Relaxed structures from a DFT study of a neutral As atom on Si's site in H-covered Si(001)-2×1

They can include metastable forms and reference structures, such as a clean host or a free molecule. Learned potentials proposed many of the starting structures, and made any amorphous part.

A slab (AsH48Si223, net moment 0.9 μB), relaxed in r2SCAN+rVV10 with the first 64 atoms held:
272
Lattice="15.3748 0 0 0 15.3748 0 0 0 32.5" pbc="T T F"
H 1.133 1.922 6
H 2.711 1.922 6
H 4.977 1.922 6
H 6.554 1.922 6
H 8.82 1.922 6
H 10.398 1.922 6
H 12.664 1.922 6
H 14.242 1.922 6
H 1.133 5.766 6
H 2.711 5.766 6
H 4.977 5.766 6
H 6.554 5.766 6
H 8.82 5.766 6
H 10.398 5.766 6
H 12.664 5.766 6
H 14.242 5.766 6
H 1.133 9.609 6
H 2.711 9.609 6
H 4.977 9.609 6
H 6.554 9.609 6
H 8.82 9.609 6
H 10.398 9.609 6
H 12.664 9.609 6
H 14.242 9.609 6
H 1.133 13.453 6
H 2.711 13.453 6
H 4.977 13.453 6
H 6.554 13.453 6
H 8.82 13.453 6
H 10.398 13.453 6
H 12.664 13.453 6
H 14.242 13.453 6
Si 0 1.922 6.968
Si 3.844 1.922 6.968
Si 7.687 1.922 6.968
Si 11.531 1.922 6.968
Si 0 5.766 6.968
Si 3.844 5.766 6.968
Si 7.687 5.766 6.968
Si 11.531 5.766 6.968
Si 0 9.609 6.968
Si 3.844 9.609 6.968
Si 7.687 9.609 6.968
Si 11.531 9.609 6.968
Si 0 13.453 6.968
Si 3.844 13.453 6.968
Si 7.687 13.453 6.968
Si 11.531 13.453 6.968
Si 0 0 8.327
Si 3.844 0 8.327
Si 7.687 0 8.327
Si 11.531 0 8.327
Si 0 3.844 8.327
Si 3.844 3.844 8.327
Si 7.687 3.844 8.327
Si 11.531 3.844 8.327
Si 0 7.687 8.327
Si 3.844 7.687 8.327
Si 7.687 7.687 8.327
Si 11.531 7.687 8.327
Si 0 11.531 8.327
Si 3.844 11.531 8.327
Si 7.687 11.531 8.327
Si 11.531 11.531 8.327
Si 1.922 0 9.681
Si 5.766 0 9.687
Si 9.609 0 9.681
Si 13.453 0 9.687
Si 1.922 3.844 9.681
Si 5.766 3.843 9.687
Si 9.609 3.844 9.681
Si 13.453 3.843 9.687
Si 1.922 7.688 9.681
Si 5.765 7.688 9.687
Si 9.609 7.687 9.681
Si 13.453 7.688 9.687
Si 1.922 11.532 9.681
Si 5.766 11.531 9.687
Si 9.609 11.531 9.681
Si 13.453 11.531 9.687
Si 1.922 1.921 11.037
Si 5.766 1.922 11.048
Si 9.609 1.922 11.037
Si 13.453 1.922 11.048
Si 1.922 5.765 11.037
Si 5.765 5.766 11.048
Si 9.609 5.766 11.037
Si 13.453 5.765 11.048
Si 1.922 9.61 11.037
Si 5.765 9.609 11.048
Si 9.609 9.609 11.037
Si 13.453 9.609 11.048
Si 1.922 13.453 11.037
Si 5.766 13.453 11.048
Si 9.609 13.453 11.038
Si 13.453 13.453 11.048
Si 0.007 1.921 12.402
Si 3.837 1.921 12.402
Si 7.695 1.922 12.402
Si 11.524 1.921 12.402
Si 0.007 5.765 12.402
Si 3.837 5.766 12.402
Si 7.693 5.766 12.401
Si 11.525 5.765 12.401
Si 0.006 9.61 12.402
Si 3.837 9.61 12.402
Si 7.694 9.61 12.402
Si 11.524 9.609 12.402
Si 0.006 13.453 12.401
Si 3.838 13.453 12.401
Si 7.694 13.453 12.402
Si 11.525 13.453 12.402
Si 0.01 -0.001 13.761
Si 3.834 0 13.761
Si 7.698 0 13.761
Si 11.521 0 13.761
Si 0.011 3.843 13.76
Si 3.833 3.843 13.76
Si 7.698 3.845 13.759
Si 11.521 3.844 13.76
Si 0.011 7.688 13.76
Si 3.833 7.688 13.76
Si 7.698 7.688 13.76
Si 11.521 7.687 13.759
Si 0.009 11.532 13.761
Si 3.833 11.532 13.761
Si 7.698 11.531 13.761
Si 11.52 11.531 13.761
Si 1.922 -0.001 15.14
Si 5.767 0 15.098
Si 9.609 -0.001 15.142
Si 13.453 -0.001 15.098
Si 1.923 3.843 15.141
Si 5.765 3.843 15.096
Si 9.61 3.843 15.139
Si 13.453 3.842 15.096
Si 1.921 7.688 15.141
Si 5.766 7.689 15.096
Si 9.609 7.688 15.139
Si 13.453 7.688 15.096
Si 1.922 11.532 15.14
Si 5.765 11.532 15.098
Si 9.609 11.532 15.142
Si 13.451 11.531 15.098
Si 5.765 1.923 16.448
Si 13.454 1.921 16.448
Si 5.763 5.766 16.444
Si 13.456 5.765 16.444
Si 5.764 9.61 16.448
Si 13.453 9.608 16.448
Si 5.765 13.453 16.449
Si 13.453 13.453 16.449
Si 1.922 1.921 16.508
Si 9.61 1.923 16.51
Si 1.922 5.765 16.508
Si 9.609 5.766 16.507
Si 1.922 9.61 16.508
Si 9.609 9.608 16.51
Si 1.922 13.453 16.509
Si 9.609 13.453 16.513
Si 3.876 1.921 17.836
Si 7.658 1.917 17.839
Si 11.561 1.918 17.838
Si 15.344 1.917 17.836
Si 3.878 5.766 17.837
Si 7.651 5.766 17.832
Si 11.568 5.766 17.832
Si 15.341 5.765 17.837
Si 3.874 9.614 17.836
Si 7.657 9.613 17.838
Si 11.56 9.614 17.839
Si 15.343 9.61 17.836
Si 3.878 13.454 17.837
Si 7.652 13.453 17.839
Si 11.566 13.453 17.84
Si 15.341 13.452 17.837
Si 3.89 0 19.197
Si 11.581 0 19.201
Si 3.888 3.844 19.194
Si 7.625 3.846 19.19
Si 11.598 3.847 19.189
Si 15.332 3.841 19.192
Si 3.887 7.69 19.192
Si 7.621 7.684 19.188
Si 11.594 7.685 19.19
Si 15.331 7.687 19.193
Si 3.891 11.534 19.197
Si 7.638 11.532 19.201
Si 11.581 11.533 19.201
Si 15.328 11.531 19.197
Si 7.638 15.373 19.201
Si 15.328 15.372 19.197
Si 9.614 3.771 20.41
Si 9.605 7.761 20.41
Si 1.921 -0.001 20.456
Si 1.923 3.841 20.456
Si 1.921 7.69 20.457
Si 1.923 11.532 20.456
Si 9.61 11.537 20.455
Si 9.609 15.37 20.455
Si 5.758 3.838 20.649
Si 13.46 3.839 20.649
Si 5.759 7.692 20.649
Si 13.461 7.693 20.649
Si 5.762 11.537 20.653
Si 13.455 11.536 20.653
Si 5.763 15.37 20.653
Si 13.457 15.369 20.653
As 9.609 5.766 21.745
Si 1.922 1.92 21.776
Si 9.611 1.905 21.79
Si 1.922 5.765 21.775
Si 1.922 9.611 21.776
Si 9.608 9.626 21.79
Si 1.922 13.453 21.78
Si 9.609 13.453 21.785
Si 5.76 1.918 22.048
Si 13.459 1.917 22.047
Si 5.755 5.766 22.028
Si 13.464 5.765 22.028
Si 5.759 9.614 22.047
Si 13.459 9.613 22.048
Si 5.763 13.453 22.054
Si 13.456 13.452 22.054
Si 0.116 1.92 23.281
Si 3.728 1.919 23.281
Si 7.795 1.911 23.277
Si 11.426 1.91 23.278
Si 0.112 5.767 23.284
Si 3.732 5.764 23.284
Si 7.767 5.768 23.301
Si 11.452 5.763 23.301
Si 0.116 9.612 23.281
Si 3.728 9.611 23.28
Si 7.793 9.621 23.278
Si 11.424 9.62 23.276
Si 0.114 13.454 23.283
Si 3.73 13.452 23.283
Si 7.797 13.455 23.283
Si 11.422 13.451 23.283
Si 0.719 0 24.504
Si 3.124 -0.001 24.504
Si 8.409 -0.001 24.503
Si 0.718 3.842 24.5
Si 3.125 3.841 24.501
Si 8.413 3.831 24.479
Si 10.809 3.828 24.482
Si 0.719 7.69 24.501
Si 3.126 7.689 24.5
Si 8.41 7.703 24.482
Si 10.806 7.7 24.479
Si 0.72 11.532 24.504
Si 3.125 11.531 24.504
Si 8.406 11.535 24.503
Si 10.809 11.532 24.502
Si 10.812 15.371 24.503
H 0.179 0.004 25.896
H 3.663 0.002 25.896
H 7.868 0.012 25.894
H 11.351 0.007 25.895
H 0.182 3.844 25.894
H 3.662 3.841 25.895
H 7.87 3.882 25.869
H 11.352 3.879 25.872
H 11.349 7.649 25.869
H 0.183 7.689 25.894
H 3.662 7.687 25.894
H 7.867 7.652 25.872
H 0.181 11.529 25.896
H 3.665 11.527 25.896
H 7.867 11.524 25.895
H 11.351 11.518 25.894

A slab (AsH48Si223, net moment 0.9 μB), relaxed in r2SCAN+rVV10 with the first 64 atoms held:
272
Lattice="15.3748 0 0 0 15.3748 0 0 0 32.5" pbc="T T F"
H 1.133 1.922 6
H 2.711 1.922 6
H 4.977 1.922 6
H 6.554 1.922 6
H 8.82 1.922 6
H 10.398 1.922 6
H 12.664 1.922 6
H 14.242 1.922 6
H 1.133 5.766 6
H 2.711 5.766 6
H 4.977 5.766 6
H 6.554 5.766 6
H 8.82 5.766 6
H 10.398 5.766 6
H 12.664 5.766 6
H 14.242 5.766 6
H 1.133 9.609 6
H 2.711 9.609 6
H 4.977 9.609 6
H 6.554 9.609 6
H 8.82 9.609 6
H 10.398 9.609 6
H 12.664 9.609 6
H 14.242 9.609 6
H 1.133 13.453 6
H 2.711 13.453 6
H 4.977 13.453 6
H 6.554 13.453 6
H 8.82 13.453 6
H 10.398 13.453 6
H 12.664 13.453 6
H 14.242 13.453 6
Si 0 1.922 6.968
Si 3.844 1.922 6.968
Si 7.687 1.922 6.968
Si 11.531 1.922 6.968
Si 0 5.766 6.968
Si 3.844 5.766 6.968
Si 7.687 5.766 6.968
Si 11.531 5.766 6.968
Si 0 9.609 6.968
Si 3.844 9.609 6.968
Si 7.687 9.609 6.968
Si 11.531 9.609 6.968
Si 0 13.453 6.968
Si 3.844 13.453 6.968
Si 7.687 13.453 6.968
Si 11.531 13.453 6.968
Si 0 0 8.327
Si 3.844 0 8.327
Si 7.687 0 8.327
Si 11.531 0 8.327
Si 0 3.844 8.327
Si 3.844 3.844 8.327
Si 7.687 3.844 8.327
Si 11.531 3.844 8.327
Si 0 7.687 8.327
Si 3.844 7.687 8.327
Si 7.687 7.687 8.327
Si 11.531 7.687 8.327
Si 0 11.531 8.327
Si 3.844 11.531 8.327
Si 7.687 11.531 8.327
Si 11.531 11.531 8.327
Si 1.922 0 9.681
Si 5.766 0 9.686
Si 9.61 0 9.681
Si 13.453 0 9.685
Si 1.922 3.844 9.681
Si 5.766 3.843 9.687
Si 9.609 3.843 9.681
Si 13.453 3.844 9.687
Si 1.922 7.687 9.681
Si 5.766 7.687 9.687
Si 9.609 7.687 9.681
Si 13.453 7.687 9.687
Si 1.922 11.532 9.681
Si 5.765 11.532 9.687
Si 9.609 11.531 9.681
Si 13.453 11.531 9.687
Si 1.921 1.922 11.037
Si 5.766 1.921 11.048
Si 9.61 1.921 11.037
Si 13.454 1.921 11.047
Si 1.922 5.766 11.038
Si 5.766 5.765 11.049
Si 9.61 5.765 11.037
Si 13.453 5.766 11.049
Si 1.921 9.609 11.037
Si 5.765 9.61 11.049
Si 9.609 9.609 11.038
Si 13.453 9.609 11.049
Si 1.921 13.454 11.037
Si 5.765 13.454 11.048
Si 9.61 13.453 11.037
Si 13.452 13.453 11.047
Si 0.006 1.922 12.402
Si 3.837 1.921 12.401
Si 7.695 1.921 12.401
Si 11.526 1.921 12.401
Si 0.007 5.766 12.403
Si 3.837 5.765 12.401
Si 7.694 5.765 12.402
Si 11.524 5.765 12.402
Si 0.007 9.609 12.402
Si 3.837 9.61 12.402
Si 7.694 9.61 12.401
Si 11.524 9.609 12.403
Si 0.005 13.454 12.401
Si 3.836 13.454 12.401
Si 7.694 13.454 12.401
Si 11.525 13.453 12.402
Si 0.01 0 13.76
Si 3.833 0 13.76
Si 7.698 0 13.76
Si 11.521 0 13.76
Si 0.01 3.843 13.761
Si 3.833 3.842 13.759
Si 7.7 3.842 13.759
Si 11.522 3.843 13.759
Si 0.011 7.687 13.762
Si 3.833 7.687 13.758
Si 7.699 7.687 13.758
Si 11.52 7.687 13.762
Si 0.009 11.532 13.759
Si 3.831 11.532 13.759
Si 7.698 11.532 13.758
Si 11.521 11.531 13.761
Si 1.921 0 15.141
Si 5.766 0 15.096
Si 9.61 0 15.141
Si 13.453 0 15.097
Si 1.922 3.842 15.141
Si 5.766 3.84 15.094
Si 9.611 3.841 15.141
Si 13.453 3.843 15.099
Si 1.923 7.688 15.143
Si 5.766 7.687 15.094
Si 9.608 7.687 15.143
Si 13.453 7.687 15.099
Si 1.92 11.534 15.141
Si 5.765 11.535 15.094
Si 9.609 11.533 15.141
Si 13.453 11.531 15.099
Si 5.766 1.922 16.448
Si 13.453 1.922 16.449
Si 5.766 5.762 16.441
Si 13.453 5.765 16.45
Si 5.765 9.613 16.441
Si 13.452 9.61 16.45
Si 5.765 13.453 16.448
Si 13.453 13.453 16.449
Si 1.921 1.921 16.512
Si 9.611 1.919 16.512
Si 1.919 5.767 16.512
Si 9.614 5.766 16.511
Si 1.917 9.609 16.511
Si 9.612 9.608 16.512
Si 1.92 13.456 16.512
Si 9.61 13.454 16.512
Si 3.877 1.92 17.838
Si 7.655 1.917 17.837
Si 11.566 1.921 17.841
Si 15.341 1.921 17.84
Si 7.652 5.747 17.828
Si 3.881 5.751 17.831
Si 11.566 5.764 17.842
Si 15.341 5.765 17.843
Si 3.879 9.628 17.828
Si 7.65 9.624 17.831
Si 11.564 9.61 17.843
Si 15.34 9.611 17.842
Si 3.876 13.457 17.837
Si 7.654 13.455 17.838
Si 11.565 13.454 17.84
Si 15.34 13.454 17.841
Si 3.828 7.691 19.144
Si 7.703 7.684 19.144
Si 3.891 0.002 19.2
Si 11.581 0 19.201
Si 15.325 0 19.201
Si 3.89 3.839 19.2
Si 7.641 3.837 19.198
Si 11.582 3.842 19.201
Si 15.324 3.842 19.2
Si 11.582 7.687 19.198
Si 15.324 7.688 19.198
Si 3.89 11.538 19.198
Si 7.641 11.536 19.2
Si 11.582 11.532 19.2
Si 15.324 11.533 19.201
Si 7.64 15.373 19.2
Si 1.921 0.001 20.458
Si 9.61 -0.001 20.458
Si 1.92 3.842 20.459
Si 9.611 3.84 20.459
Si 1.912 7.69 20.471
Si 9.62 7.685 20.471
Si 1.92 11.534 20.459
Si 9.611 11.533 20.459
Si 5.767 3.837 20.649
Si 5.765 11.538 20.649
Si 5.766 0 20.654
Si 13.453 0 20.66
Si 13.453 3.842 20.661
As 5.766 7.687 20.654
Si 13.453 7.687 20.663
Si 13.453 11.533 20.661
Si 1.922 1.921 21.782
Si 9.611 1.919 21.782
Si 1.918 5.763 21.782
Si 9.614 5.76 21.783
Si 1.917 9.615 21.783
Si 9.613 9.612 21.781
Si 1.921 13.455 21.782
Si 9.61 13.454 21.782
Si 5.767 1.923 22.059
Si 13.453 1.921 22.057
Si 5.767 5.707 22.105
Si 13.454 5.764 22.056
Si 13.452 9.61 22.056
Si 5.764 9.668 22.105
Si 5.765 13.452 22.059
Si 13.452 13.454 22.057
Si 0.114 1.922 23.286
Si 3.731 1.921 23.283
Si 7.802 1.92 23.283
Si 11.418 1.919 23.285
Si 0.112 5.767 23.288
Si 3.717 5.77 23.292
Si 7.816 5.768 23.294
Si 11.421 5.763 23.289
Si 0.11 9.612 23.289
Si 3.715 9.607 23.294
Si 7.814 9.605 23.292
Si 11.419 9.608 23.288
Si 0.113 13.456 23.285
Si 3.729 13.454 23.283
Si 7.8 13.453 23.283
Si 11.417 13.452 23.286
Si 0.72 0.002 24.507
Si 3.126 0.001 24.506
Si 8.406 -0.001 24.506
Si 10.811 -0.002 24.507
Si 0.719 3.844 24.508
Si 3.125 3.839 24.507
Si 8.409 3.837 24.509
Si 10.815 3.84 24.509
Si 0.712 7.689 24.511
Si 3.117 7.688 24.517
Si 8.414 7.687 24.517
Si 10.819 7.685 24.511
Si 0.716 11.535 24.509
Si 3.122 11.538 24.509
Si 8.406 11.535 24.507
Si 10.812 11.531 24.508
H 0.183 0.002 25.901
H 3.668 0 25.898
H 7.864 0 25.898
H 0.182 3.848 25.902
H 3.67 3.849 25.897
H 7.863 3.849 25.898
H 11.352 3.84 25.902
H 0.172 7.689 25.903
H 3.667 7.687 25.905
H 7.864 7.688 25.905
H 11.36 7.685 25.903
H 0.18 11.535 25.902
H 3.668 11.526 25.898
H 7.861 11.525 25.897
H 11.349 11.527 25.902
H 11.348 15.373 25.901

A slab (AsH48Si223), relaxed in r2SCAN+rVV10 with the first 64 atoms held:
272
Lattice="15.3748 0 0 0 15.3748 0 0 0 32.5" pbc="T T F"
H 1.133 1.922 6
H 2.711 1.922 6
H 4.977 1.922 6
H 6.554 1.922 6
H 8.82 1.922 6
H 10.398 1.922 6
H 12.664 1.922 6
H 14.242 1.922 6
H 1.133 5.766 6
H 2.711 5.766 6
H 4.977 5.766 6
H 6.554 5.766 6
H 8.82 5.766 6
H 10.398 5.766 6
H 12.664 5.766 6
H 14.242 5.766 6
H 1.133 9.609 6
H 2.711 9.609 6
H 4.977 9.609 6
H 6.554 9.609 6
H 8.82 9.609 6
H 10.398 9.609 6
H 12.664 9.609 6
H 14.242 9.609 6
H 1.133 13.453 6
H 2.711 13.453 6
H 4.977 13.453 6
H 6.554 13.453 6
H 8.82 13.453 6
H 10.398 13.453 6
H 12.664 13.453 6
H 14.242 13.453 6
Si 0 1.922 6.968
Si 3.844 1.922 6.968
Si 7.687 1.922 6.968
Si 11.531 1.922 6.968
Si 0 5.766 6.968
Si 3.844 5.766 6.968
Si 7.687 5.766 6.968
Si 11.531 5.766 6.968
Si 0 9.609 6.968
Si 3.844 9.609 6.968
Si 7.687 9.609 6.968
Si 11.531 9.609 6.968
Si 0 13.453 6.968
Si 3.844 13.453 6.968
Si 7.687 13.453 6.968
Si 11.531 13.453 6.968
Si 0 0 8.327
Si 3.844 0 8.327
Si 7.687 0 8.327
Si 11.531 0 8.327
Si 0 3.844 8.327
Si 3.844 3.844 8.327
Si 7.687 3.844 8.327
Si 11.531 3.844 8.327
Si 0 7.687 8.327
Si 3.844 7.687 8.327
Si 7.687 7.687 8.327
Si 11.531 7.687 8.327
Si 0 11.531 8.327
Si 3.844 11.531 8.327
Si 7.687 11.531 8.327
Si 11.531 11.531 8.327
Si 1.922 0 9.681
Si 5.765 0 9.686
Si 9.609 0 9.681
Si 13.453 0 9.686
Si 1.922 3.844 9.681
Si 5.765 3.844 9.686
Si 9.609 3.843 9.681
Si 13.453 3.843 9.687
Si 1.922 7.687 9.681
Si 5.766 7.688 9.687
Si 9.609 7.687 9.681
Si 13.453 7.687 9.687
Si 1.922 11.531 9.681
Si 5.765 11.532 9.687
Si 9.609 11.532 9.681
Si 13.453 11.531 9.687
Si 1.922 1.922 11.038
Si 5.765 1.922 11.048
Si 9.61 1.922 11.038
Si 13.454 1.921 11.048
Si 1.922 5.765 11.038
Si 5.765 5.766 11.048
Si 9.609 5.765 11.037
Si 13.454 5.765 11.048
Si 1.922 9.609 11.038
Si 5.765 9.609 11.048
Si 9.609 9.61 11.037
Si 13.453 9.609 11.048
Si 1.921 13.452 11.038
Si 5.765 13.454 11.048
Si 9.609 13.453 11.038
Si 13.453 13.453 11.048
Si 0.007 1.922 12.403
Si 3.838 1.923 12.403
Si 7.694 1.922 12.402
Si 11.526 1.921 12.401
Si 0.006 5.765 12.402
Si 3.837 5.765 12.402
Si 7.694 5.766 12.401
Si 11.525 5.764 12.401
Si 0.006 9.609 12.402
Si 3.838 9.609 12.402
Si 7.694 9.611 12.401
Si 11.524 9.609 12.401
Si 0.006 13.452 12.403
Si 3.837 13.453 12.403
Si 7.693 13.454 12.402
Si 11.525 13.453 12.402
Si 0.011 0 13.761
Si 3.833 0 13.76
Si 7.698 0.001 13.76
Si 11.521 -0.001 13.76
Si 0.011 3.844 13.761
Si 3.834 3.845 13.762
Si 7.698 3.844 13.759
Si 11.522 3.843 13.759
Si 0.011 7.688 13.761
Si 3.833 7.687 13.761
Si 7.697 7.688 13.758
Si 11.521 7.687 13.758
Si 0.009 11.53 13.762
Si 3.833 11.531 13.761
Si 7.696 11.532 13.759
Si 11.521 11.531 13.759
Si 1.922 0 15.142
Si 5.765 0.001 15.097
Si 9.609 0 15.14
Si 13.453 0 15.097
Si 1.922 3.843 15.142
Si 5.768 3.843 15.099
Si 9.611 3.839 15.138
Si 13.453 3.842 15.099
Si 1.922 7.687 15.143
Si 5.767 7.688 15.097
Si 9.609 7.687 15.137
Si 13.452 7.687 15.097
Si 1.921 11.532 15.143
Si 5.766 11.533 15.098
Si 9.608 11.536 15.138
Si 13.45 11.532 15.099
Si 5.764 1.921 16.449
Si 13.455 1.92 16.449
Si 13.459 5.768 16.449
Si 5.76 9.607 16.449
Si 5.763 13.455 16.449
Si 13.454 13.454 16.449
Si 1.922 1.922 16.512
Si 9.61 1.922 16.512
Si 1.923 5.764 16.511
Si 5.763 5.769 16.45
Si 9.61 5.764 16.504
Si 1.921 9.61 16.511
Si 9.608 9.611 16.504
Si 13.456 9.606 16.45
Si 1.922 13.453 16.512
Si 9.609 13.453 16.512
Si 3.877 1.922 17.84
Si 7.654 1.917 17.838
Si 11.566 1.918 17.837
Si 15.343 1.919 17.841
Si 7.66 5.749 17.834
Si 11.561 5.75 17.833
Si 3.877 5.765 17.842
Si 15.344 5.761 17.841
Si 3.875 9.614 17.841
Si 7.657 9.626 17.833
Si 11.558 9.626 17.834
Si 15.342 9.61 17.842
Si 3.876 13.456 17.84
Si 7.653 13.457 17.837
Si 11.565 13.458 17.838
Si 15.342 13.453 17.84
Si 3.891 0.001 19.201
Si 7.637 0 19.202
Si 11.582 0.001 19.202
Si 15.328 -0.001 19.201
Si 3.89 3.843 19.2
Si 7.632 3.834 19.199
Si 11.588 3.838 19.199
Si 15.331 3.839 19.2
Si 3.889 7.689 19.194
Si 7.579 7.689 19.162
Si 11.64 7.687 19.162
Si 15.33 7.685 19.194
Si 3.888 11.536 19.2
Si 7.63 11.537 19.199
Si 11.587 11.541 19.199
Si 15.329 11.532 19.2
Si 9.61 3.831 20.441
Si 9.608 11.544 20.441
Si 1.922 0 20.462
Si 9.609 0 20.456
Si 1.923 3.842 20.464
Si 1.922 7.687 20.468
As 9.609 7.688 20.455
Si 1.921 11.533 20.464
Si 5.763 0 20.657
Si 13.456 0 20.657
Si 5.761 3.839 20.658
Si 13.459 3.839 20.658
Si 5.751 7.689 20.672
Si 13.468 7.686 20.672
Si 5.76 11.536 20.658
Si 13.458 11.536 20.658
Si 1.923 1.921 21.786
Si 9.609 1.922 21.788
Si 9.612 5.713 21.813
Si 1.923 5.763 21.785
Si 1.921 9.612 21.785
Si 9.607 9.662 21.813
Si 1.921 13.454 21.786
Si 9.609 13.453 21.788
Si 5.762 1.919 22.057
Si 13.458 1.919 22.057
Si 5.753 5.761 22.054
Si 13.466 5.759 22.056
Si 5.753 9.615 22.056
Si 13.466 9.614 22.054
Si 5.761 13.456 22.057
Si 13.457 13.455 22.057
Si 0.116 1.922 23.289
Si 3.73 1.919 23.29
Si 7.796 1.923 23.285
Si 11.423 1.919 23.284
Si 0.119 5.765 23.294
Si 3.726 5.764 23.294
Si 7.783 5.775 23.284
Si 11.437 5.77 23.288
Si 0.118 9.611 23.294
Si 3.725 9.61 23.294
Si 7.782 9.605 23.288
Si 11.435 9.6 23.284
Si 0.114 13.455 23.29
Si 3.728 13.453 23.289
Si 7.796 13.456 23.284
Si 11.422 13.452 23.285
Si 0.719 0.001 24.512
Si 3.125 -0.001 24.512
Si 8.407 0.002 24.507
Si 10.811 -0.001 24.507
Si 0.721 3.841 24.513
Si 3.126 3.839 24.513
Si 8.407 3.848 24.496
Si 10.811 3.844 24.497
Si 0.719 7.688 24.514
Si 3.125 7.687 24.514
Si 8.408 7.689 24.506
Si 10.811 7.686 24.506
Si 0.718 11.535 24.513
Si 3.123 11.533 24.513
Si 8.408 11.531 24.497
Si 10.812 11.527 24.496
H 0.18 0.003 25.905
H 7.869 0.001 25.9
H 11.35 -0.001 25.9
H 0.181 3.844 25.906
H 3.667 3.841 25.905
H 7.869 3.878 25.889
H 11.348 3.867 25.89
H 0.18 7.688 25.906
H 3.664 7.687 25.906
H 7.867 7.689 25.898
H 11.352 7.687 25.898
H 0.177 11.533 25.905
H 3.664 11.53 25.905
H 7.871 11.507 25.891
H 11.35 11.496 25.889
H 3.664 15.372 25.904
